Relaxed structures: In0.6875Ga0.3125As0.5625P0.4375/In0.4375Al0.5625As0.75P0.25 on InP(001)

Each layer is strained to the substrate's lattice, and an alloy is one quasirandom cell.

A superlattice of the two layers (Al14As33Ga6In28P15), relaxed in r2SCAN:
96
Lattice="8.3226 0 0 0 8.3226 0 0 0 34.5805" pbc="T T T"
In 4.161 4.24 0.715
In 4.178 8.231 0.657
In 8.321 4.219 0.78
In 8.291 8.253 0.767
P 2.1 4.198 2.211
As 2.115 8.286 2.219
As 6.219 4.296 2.349
As 6.189 8.17 2.315
In 2.122 2.122 3.664
In 6.209 2.055 3.713
In 2.144 6.202 3.785
Ga 6.172 6.252 3.846
As 0.021 1.991 5.193
As 8.232 6.319 5.199
As 4.149 2.092 5.29
P 4.251 6.222 5.278
Ga 0.026 0.006 6.612
Ga 4.195 4.191 6.615
Ga 4.146 8.283 6.565
In 8.292 4.145 6.657
P 2.104 8.306 7.845
P 2.204 4.175 7.912
As 6.223 0.092 7.953
P 6.12 4.071 8.017
In 2.149 2.068 9.344
Ga 6.157 2.126 9.386
In 6.178 6.209 9.399
In 2.149 6.255 9.353
P 4.257 2.094 10.813
As 8.221 2.12 10.759
As 0.016 6.213 10.838
P 4.149 6.236 10.896
In 4.207 0.02 12.288
In 8.27 0.015 12.315
In 0.014 4.158 12.424
In 4.153 4.15 12.353
As 2.087 0.035 13.782
P 2.103 4.149 13.87
As 6.228 8.242 13.93
As 6.223 4.257 13.974
In 2.125 6.25 15.318
In 2.082 2.096 15.357
In 6.247 2.07 15.416
Ga 6.193 6.27 15.39
P 4.25 6.331 16.773
As 8.236 6.333 16.777
As 4.143 2.01 16.935
As 0.024 2.008 16.959
Al 4.185 8.242 18.2
In 0.01 4.23 18.344
In 4.162 4.256 18.284
Al 8.304 8.273 18.285
As 2.118 8.177 19.56
As 6.205 8.295 19.651
P 2.107 4.282 19.774
As 6.225 4.174 19.877
In 2.122 2.057 21.043
Al 6.208 2.024 21.078
Al 2.151 6.241 21.087
Al 6.18 6.287 21.12
As 0.009 6.348 22.344
P 4.162 6.251 22.45
As 8.224 1.978 22.457
As 4.269 2.077 22.576
Al 4.197 4.251 23.833
Al 4.189 8.241 23.809
Al 8.295 8.28 23.831
In 8.284 4.206 23.854
As 2.086 8.298 25.084
As 2.187 4.189 25.235
As 6.236 8.185 25.204
As 6.132 4.297 25.354
In 2.107 2.025 26.687
In 6.218 2.034 26.689
In 2.096 6.305 26.767
Al 6.225 6.297 26.784
P 8.216 6.346 28.118
As 0.004 1.987 28.232
P 4.269 6.363 28.159
As 4.159 1.972 28.277
In 0 4.246 29.589
In 4.162 4.24 29.596
Al 4.195 8.245 29.604
Al 8.287 8.239 29.567
As 2.074 8.179 30.889
P 2.079 4.277 31.042
As 6.248 8.292 31.015
As 6.244 4.165 31.16
In 2.063 2.072 32.349
Al 6.251 2.044 32.409
Al 2.119 6.217 32.384
Al 6.203 6.252 32.442
As 0.013 6.237 33.7
P 4.147 6.227 33.675
As 4.252 2.081 33.802
As 8.223 2.072 33.852
